Relaxed structures: Mo0.5W0.5Se2 on PbBi2Te4

In the stack, the two sheets are strained by up to about 3% to share a cell.

The stack (Bi18Mo8Pb9Se32Te36W8), relaxed in r2SCAN+rVV10:
111
Lattice="13.2581 0 0 -6.6285 11.4815 0 0 0 32.2562" pbc="T T F"
Te 2.21 1.276 6.991
Te 6.629 1.276 6.991
Te 11.048 1.276 6.991
Te 0 5.103 6.991
Te 4.42 5.103 6.991
Te 8.839 5.103 6.991
Te -2.209 8.93 6.992
Te 2.21 8.93 6.991
Te 6.629 8.93 6.991
Bi 0 2.551 8.673
Bi 4.419 2.551 8.674
Bi 8.839 2.552 8.674
Bi -2.21 6.378 8.673
Bi 2.21 6.378 8.672
Bi 6.63 6.379 8.674
Bi -4.419 10.206 8.673
Bi 0 10.206 8.672
Bi 4.42 10.206 8.672
Te 0 0 10.712
Te 4.419 0 10.713
Te 8.839 0 10.713
Te -2.21 3.827 10.712
Te 2.21 3.827 10.713
Te 6.629 3.827 10.712
Te -4.419 7.654 10.712
Te 0 7.654 10.714
Te 4.42 7.654 10.713
Pb 2.21 1.276 12.664
Pb 6.629 1.274 12.665
Pb 11.048 1.275 12.665
Pb 0.001 5.104 12.665
Pb 4.418 5.104 12.665
Pb 8.84 5.103 12.665
Pb -2.208 8.93 12.665
Pb 2.21 8.93 12.666
Pb 6.629 8.93 12.665
Te 0 2.55 14.623
Te 4.419 2.551 14.622
Te 8.839 2.552 14.621
Te -2.211 6.378 14.619
Te 2.21 6.377 14.614
Te 6.63 6.379 14.621
Te -4.42 10.206 14.623
Te -0.001 10.207 14.614
Te 4.422 10.207 14.618
Bi 6.626 11.479 16.648
Bi 8.835 -0.001 16.656
Bi 2.212 3.833 16.651
Bi 6.631 3.828 16.658
Bi 11.044 3.831 16.655
Bi 8.84 7.648 16.655
Bi 0.001 7.655 16.657
Bi 4.418 7.652 16.656
Bi -2.203 11.48 16.651
Te 2.218 1.28 18.32
Te 6.637 1.276 18.346
Te 11.032 1.278 18.336
Te -0.002 5.116 18.342
Te 4.424 5.109 18.346
Te -2.199 8.921 18.342
Te 6.623 8.915 18.335
Te 8.836 5.101 18.352
Te 2.205 8.927 18.35
Se 5.268 1.124 21.933
Se 8.602 1.126 21.925
Se 11.924 1.124 21.948
Se 0.315 3.985 21.942
Se 3.616 3.986 21.933
Se 6.937 3.996 21.922
Se 10.26 3.992 21.924
Se -1.347 6.867 21.922
Se 1.967 6.862 21.916
Se 5.285 6.872 21.925
Se 8.595 6.876 21.924
Se -3.013 9.748 21.942
Se 0.305 9.74 21.916
Se 3.635 9.743 21.927
Se 6.943 9.752 21.948
Se 1.962 1.124 21.966
Mo 0.305 0.167 23.621
W 3.629 0.174 23.61
Mo 6.933 0.168 23.585
W 10.26 0.174 23.593
Mo -1.352 3.037 23.6
W 1.973 3.043 23.609
Mo 5.276 3.037 23.592
W 8.602 3.044 23.584
Mo -3.01 5.908 23.584
W 0.315 5.913 23.586
Mo 3.62 5.907 23.585
W 6.945 5.914 23.584
Mo -4.667 8.779 23.601
W -1.342 8.785 23.586
Mo 1.963 8.778 23.579
W 5.29 8.785 23.593
Se 8.595 1.13 25.246
Se 6.943 3.999 25.244
Se -1.346 6.869 25.243
Se 1.967 6.869 25.244
Se 5.283 6.866 25.246
Se 0.311 9.737 25.244
Se 3.623 9.736 25.246
Se 1.972 1.13 25.273
Se 5.288 1.128 25.257
Se 11.902 1.128 25.267
Se 0.309 4.004 25.257
Se 3.629 4.002 25.257
Se 10.248 3.999 25.25
Se 8.596 6.862 25.251
Se -2.998 9.733 25.258
Se 6.937 9.73 25.267
